Relaxed structures: I41/amd Mo2N(001) on Pm-3m Cu3Au(100)

4 cells of Mo2N(001) on 5 of Cu3Au(100), with [010] along [012]; the film is strained by −2.1% and −2.1% in the plane and +4.7% along its normal. The learned potential PET-MAD placed the film on the substrate, for up to three pairs of terminations. DFT then relaxed up to 6 Å on each side of the interface, with the rest of the substrate held and the rest of the film rigid, and the same atoms of each slab alone.

The interface (20 Au, 60 Cu, 48 Mo and 24 N atoms), relaxed in r2SCAN+rVV10:
152
Lattice="3.726 7.4519 0 -7.4519 3.726 0 0 0 40.32" pbc="T T F"
Au -3.728 3.723 7.418
Au -0.002 3.723 7.418
Au -3.728 7.449 7.418
Au -0.002 7.449 7.418
Au 3.724 7.449 7.418
Cu -1.863 1.86 7.555
Cu -5.588 5.586 7.555
Cu -1.863 5.586 7.555
Cu 1.864 5.586 7.555
Cu -1.863 9.312 7.555
Cu -3.723 1.861 9.276
Cu 0.003 1.861 9.276
Cu -5.589 3.723 9.276
Cu -1.863 3.723 9.276
Cu -3.723 5.587 9.276
Cu 0.003 5.587 9.276
Cu -5.589 7.449 9.276
Cu -1.863 7.449 9.276
Cu 1.863 7.449 9.276
Cu -3.723 9.313 9.276
Cu -1.864 1.862 11.126
Au -3.727 3.725 11.136
Au -0.001 3.726 11.136
Cu -5.59 5.588 11.126
Cu -1.864 5.588 11.126
Cu 1.862 5.588 11.126
Au -3.727 7.452 11.136
Au -0.001 7.452 11.136
Au 3.725 7.452 11.136
Cu -1.864 9.314 11.126
Cu -3.726 1.863 12.978
Cu 0 1.863 12.978
Cu -5.589 3.726 12.978
Cu -1.863 3.726 12.978
Cu 1.863 3.726 12.978
Cu -3.726 5.589 12.978
Cu 0 5.589 12.978
Cu -1.863 7.452 12.978
Cu 1.863 7.452 12.978
Cu -3.726 9.315 12.978
Au 0 0 14.841
Cu -1.863 1.863 14.841
Au -3.726 3.726 14.841
Au 0 3.726 14.841
Cu -5.589 5.589 14.841
Cu -1.863 5.589 14.841
Cu 1.863 5.589 14.841
Au -3.726 7.452 14.841
Au 0 7.452 14.841
Cu -1.863 9.315 14.841
Cu -3.719 1.879 16.729
Cu 0.007 1.864 16.738
Cu -5.605 3.731 16.731
Cu -1.865 3.721 16.734
Cu 1.861 3.732 16.736
Cu -3.725 5.589 16.703
Cu -0.009 5.586 16.736
Cu -1.847 7.447 16.729
Cu 1.865 7.451 16.705
Cu -3.734 9.301 16.728
Cu -1.839 1.851 18.592
Au -0.008 3.727 18.624
Au -3.749 3.76 18.6
Cu -5.578 5.615 18.598
Cu -1.874 5.565 18.606
Cu 1.837 5.6 18.596
Au -3.702 7.422 18.595
Au 3.697 7.423 18.605
Au 0.032 7.475 18.598
Cu -1.865 9.315 18.578
Cu -3.769 1.954 20.433
Cu -1.777 7.455 20.445
Cu 0.201 1.841 20.486
Cu -1.873 3.498 20.498
Cu -5.673 3.723 20.456
Cu 1.862 3.927 20.472
Cu -3.723 5.594 20.534
Cu -0.194 5.614 20.497
Cu 1.865 7.472 20.534
Cu -3.702 9.212 20.451
N -3.711 5.596 22.526
N 1.878 7.46 22.532
Mo -1.807 4.784 22.733
Mo -5.604 6.421 22.736
Mo -0.015 8.272 22.727
Mo -3.668 10.389 22.723
Mo -0.953 1.937 22.779
Mo -4.54 3.646 22.761
N 0.02 3.738 22.787
Mo 1.05 5.508 22.766
Mo -2.813 7.52 22.775
N -1.845 9.326 22.783
Mo -2.764 2.8 24.557
Mo -6.479 4.659 24.599
Mo -0.897 6.529 24.599
Mo -4.625 8.393 24.554
Mo -3.698 5.59 24.655
Mo 1.892 7.454 24.662
Mo 0.034 3.738 24.817
N -1.844 4.662 24.82
N -5.54 6.531 24.822
N 0.049 8.396 24.825
Mo -1.828 9.327 24.816
N -3.707 10.248 24.821
Mo -0.895 1.874 26.632
Mo -4.624 3.731 26.627
Mo 0.965 5.594 26.628
Mo -2.759 7.463 26.631
N -2.761 2.801 26.761
N -6.485 4.664 26.758
N -0.897 6.526 26.758
N -4.624 8.39 26.76
Mo -1.829 4.659 26.912
Mo -5.568 6.534 26.914
Mo 0.02 8.397 26.913
Mo -3.691 10.248 26.91
Mo 0.034 3.737 28.576
Mo -3.692 5.6 28.576
Mo 1.897 7.463 28.576
Mo -1.829 9.326 28.576
N -0.892 1.873 28.729
N -4.618 3.736 28.729
N 0.971 5.599 28.729
N -2.755 7.462 28.729
Mo -2.764 2.788 28.897
Mo -6.49 4.652 28.897
Mo -0.901 6.514 28.897
Mo -4.627 8.377 28.897
N 0.033 3.72 30.665
N -3.693 5.583 30.665
N 1.896 7.446 30.665
N -1.83 9.309 30.665
Mo -1.842 4.662 30.786
Mo -5.568 6.525 30.786
Mo 0.021 8.388 30.786
Mo -3.705 10.251 30.786
Mo -0.921 1.872 30.899
Mo -4.647 3.735 30.899
Mo 0.942 5.598 30.899
Mo -2.784 7.461 30.899
Mo -2.697 2.759 32.66
Mo -0.024 3.76 32.684
Mo -6.423 4.622 32.66
Mo -3.749 5.623 32.684
Mo -0.834 6.484 32.66
Mo 1.84 7.487 32.684
Mo -4.56 8.347 32.66
Mo -1.887 9.35 32.684
N -1.902 4.684 33.025
N -5.628 6.547 33.025
N -0.039 8.41 33.025
N -3.765 10.273 33.025

The strained slab of I41/amd Mo2N(001) alone (48 Mo and 24 N atoms), relaxed in r2SCAN+rVV10:
72
Lattice="3.726 7.4519 0 -7.4519 3.726 0 0 0 24" pbc="T T F"
N 0.025 3.733 6.727
N -3.701 5.596 6.727
N 1.888 7.459 6.727
N -1.838 9.322 6.727
Mo -1.839 4.665 7.05
Mo -5.565 6.527 7.05
Mo 0.024 8.39 7.05
Mo -3.702 10.254 7.05
Mo -0.918 1.876 7.107
Mo -4.644 3.739 7.107
Mo 0.945 5.601 7.107
Mo -2.781 7.465 7.107
Mo -2.774 2.803 8.834
Mo -6.5 4.666 8.834
Mo -0.911 6.529 8.834
Mo -4.636 8.392 8.834
Mo 0.022 3.733 8.909
Mo -3.704 5.596 8.909
Mo 1.885 7.459 8.909
Mo -1.841 9.322 8.909
N -1.841 4.665 9.082
N -5.568 6.528 9.082
N 0.021 8.391 9.082
N -3.704 10.254 9.082
Mo -0.909 1.871 10.898
Mo -4.635 3.735 10.898
Mo 0.954 5.598 10.898
Mo -2.772 7.46 10.898
N -2.774 2.801 11.015
N -6.5 4.664 11.015
N -0.911 6.527 11.015
N -4.637 8.39 11.015
Mo -1.837 4.66 11.211
Mo -5.563 6.523 11.211
Mo 0.026 8.386 11.211
Mo -3.7 10.249 11.211
Mo 0.034 3.732 12.836
Mo -3.692 5.595 12.836
Mo 1.897 7.458 12.836
Mo -1.829 9.321 12.836
N -0.893 1.868 12.99
N -4.619 3.731 12.99
N 0.97 5.593 12.99
N -2.756 7.457 12.99
Mo -2.765 2.783 13.158
Mo -6.491 4.646 13.158
Mo -0.902 6.509 13.158
Mo -4.628 8.372 13.158
N 0.032 3.715 14.926
N -3.694 5.578 14.926
N 1.895 7.441 14.926
N -1.831 9.304 14.926
Mo -1.842 4.657 15.047
Mo -5.568 6.52 15.047
Mo 0.021 8.383 15.047
Mo -3.705 10.246 15.047
Mo -0.922 1.867 15.159
Mo -4.648 3.73 15.159
Mo 0.941 5.593 15.159
Mo -2.785 7.456 15.159
Mo -2.698 2.753 16.921
Mo -0.024 3.755 16.945
Mo -6.424 4.616 16.921
Mo -3.75 5.618 16.945
Mo -0.835 6.479 16.921
Mo 1.839 7.481 16.945
Mo -4.561 8.342 16.921
Mo -1.887 9.344 16.945
N -1.902 4.679 17.286
N -5.628 6.542 17.286
N -0.039 8.405 17.286
N -3.765 10.268 17.286

The interface (20 Au, 60 Cu, 48 Mo and 24 N atoms), relaxed in r2SCAN+rVV10:
152
Lattice="3.726 7.4519 0 -7.4519 3.726 0 0 0 40.32" pbc="T T F"
Cu -0.002 1.86 7.338
Cu -5.591 3.721 7.338
Cu -1.865 3.721 7.338
Cu 1.861 3.721 7.338
Cu -3.728 5.586 7.338
Cu -0.002 5.586 7.338
Cu -1.865 7.447 7.338
Cu 1.861 7.447 7.338
Cu -3.728 9.312 7.338
Cu -0.002 9.312 7.338
Au -0.001 0 9.144
Cu -1.865 1.862 9.135
Au -3.727 3.726 9.144
Au -0.001 3.726 9.144
Cu -5.591 5.588 9.135
Cu -1.865 5.588 9.135
Cu 1.861 5.588 9.135
Au -3.727 7.452 9.144
Au -0.001 7.452 9.144
Cu -1.865 9.314 9.135
Cu -0.009 1.862 11.003
Cu -5.59 3.724 11.003
Cu -1.865 3.724 11.003
Cu 1.861 3.724 11.003
Cu -3.735 5.588 11.003
Cu -0.009 5.588 11.003
Cu -1.865 7.45 11.003
Cu 1.861 7.45 11.003
Cu -3.735 9.314 11.003
Cu -0.009 9.314 11.003
Au 0 0 12.855
Cu -1.863 1.863 12.855
Au -3.726 3.726 12.855
Au 0 3.726 12.855
Cu -5.589 5.589 12.855
Cu -1.863 5.589 12.855
Cu 1.863 5.589 12.855
Au -3.726 7.452 12.855
Au 0 7.452 12.855
Cu -1.863 9.315 12.855
Cu -3.726 1.863 14.718
Cu 0 1.863 14.718
Cu -5.589 3.726 14.718
Cu -1.863 3.726 14.718
Cu 1.863 3.726 14.718
Cu -3.726 5.589 14.718
Cu 0 5.589 14.718
Cu -1.863 7.452 14.718
Cu 1.863 7.452 14.718
Cu -3.726 9.315 14.718
Au -0.006 0.009 16.601
Cu -1.862 1.858 16.607
Au -3.736 3.722 16.599
Au 0.01 3.732 16.599
Cu -5.589 5.589 16.594
Cu -1.864 5.594 16.613
Cu 1.857 5.587 16.607
Au -3.72 7.442 16.599
Au -0.001 7.454 16.588
Cu -1.857 9.319 16.61
Cu -1.864 3.721 18.393
Cu -3.728 9.314 18.393
Cu 0.033 1.835 18.482
Cu 1.837 3.697 18.486
Cu -5.558 3.763 18.491
Cu -3.764 5.615 18.486
Cu -0.006 5.638 18.497
Cu 1.81 7.441 18.494
Cu -1.815 7.467 18.491
Cu 0.012 9.272 18.5
Cu -1.862 1.824 20.247
Cu -1.861 5.624 20.228
Cu -1.828 9.32 20.242
Au -0.081 3.697 20.28
Au -3.637 3.755 20.296
Cu 1.824 5.592 20.253
Au -3.741 7.536 20.285
Au -3.714 11.095 20.281
Au -0.012 7.46 20.672
Cu -5.596 5.596 20.774
N -4.744 2.816 22.698
N 0.937 4.703 22.691
N -0.983 1.01 22.765
Mo -2.908 1.888 22.801
Mo -6.53 3.801 22.836
Mo -0.895 5.63 22.806
N -2.819 6.509 22.778
Mo 1.862 6.588 22.833
Mo -4.727 7.445 22.831
Mo -1.925 8.376 22.837
Mo -0.032 2.826 22.877
Mo -3.758 4.686 22.875
Mo -1.897 3.756 24.628
Mo -0.035 7.483 24.643
Mo -3.76 9.345 24.622
Mo -5.625 5.621 24.673
Mo -0.971 0.957 24.824
Mo -4.698 2.817 24.779
Mo 0.902 4.697 24.776
Mo -2.823 6.554 24.834
N -2.827 1.895 24.89
N -6.555 3.748 24.924
N -0.966 5.617 24.894
N -4.69 7.492 24.918
Mo -0.038 2.823 26.706
Mo -3.756 4.691 26.706
Mo 1.83 6.554 26.71
Mo -1.899 8.411 26.712
N -1.898 3.755 26.826
N -5.624 5.618 26.829
N -0.035 7.481 26.818
N -3.762 9.344 26.818
Mo -2.826 1.889 26.99
Mo -6.565 3.757 27.007
Mo -0.976 5.62 26.992
Mo -4.688 7.477 27.004
Mo -0.962 0.963 28.648
Mo -4.688 2.826 28.648
Mo 0.901 4.689 28.648
Mo -2.825 6.552 28.648
N -0.025 2.825 28.801
N -3.751 4.688 28.801
N 1.838 6.551 28.801
N -1.888 8.414 28.801
Mo -1.897 3.74 28.969
Mo -5.623 5.603 28.969
Mo -0.034 7.466 28.969
Mo -3.76 9.329 28.969
N -0.963 0.946 30.737
N -4.689 2.809 30.737
N 0.9 4.672 30.737
N -2.826 6.535 30.737
Mo -2.838 1.888 30.858
Mo -6.564 3.751 30.858
Mo -0.975 5.614 30.858
Mo -4.701 7.477 30.858
Mo -0.054 2.824 30.971
Mo -3.78 4.687 30.971
Mo 1.809 6.55 30.971
Mo -1.917 8.413 30.971
Mo -1.83 3.71 32.732
Mo -5.556 5.573 32.732
Mo 0.033 7.436 32.732
Mo -3.693 9.299 32.732
Mo -1.02 0.987 32.756
Mo -4.746 2.849 32.756
Mo 0.843 4.712 32.756
Mo -2.883 6.575 32.756
N -2.898 1.91 33.097
N -6.624 3.773 33.097
N -1.035 5.636 33.097
N -4.761 7.499 33.097
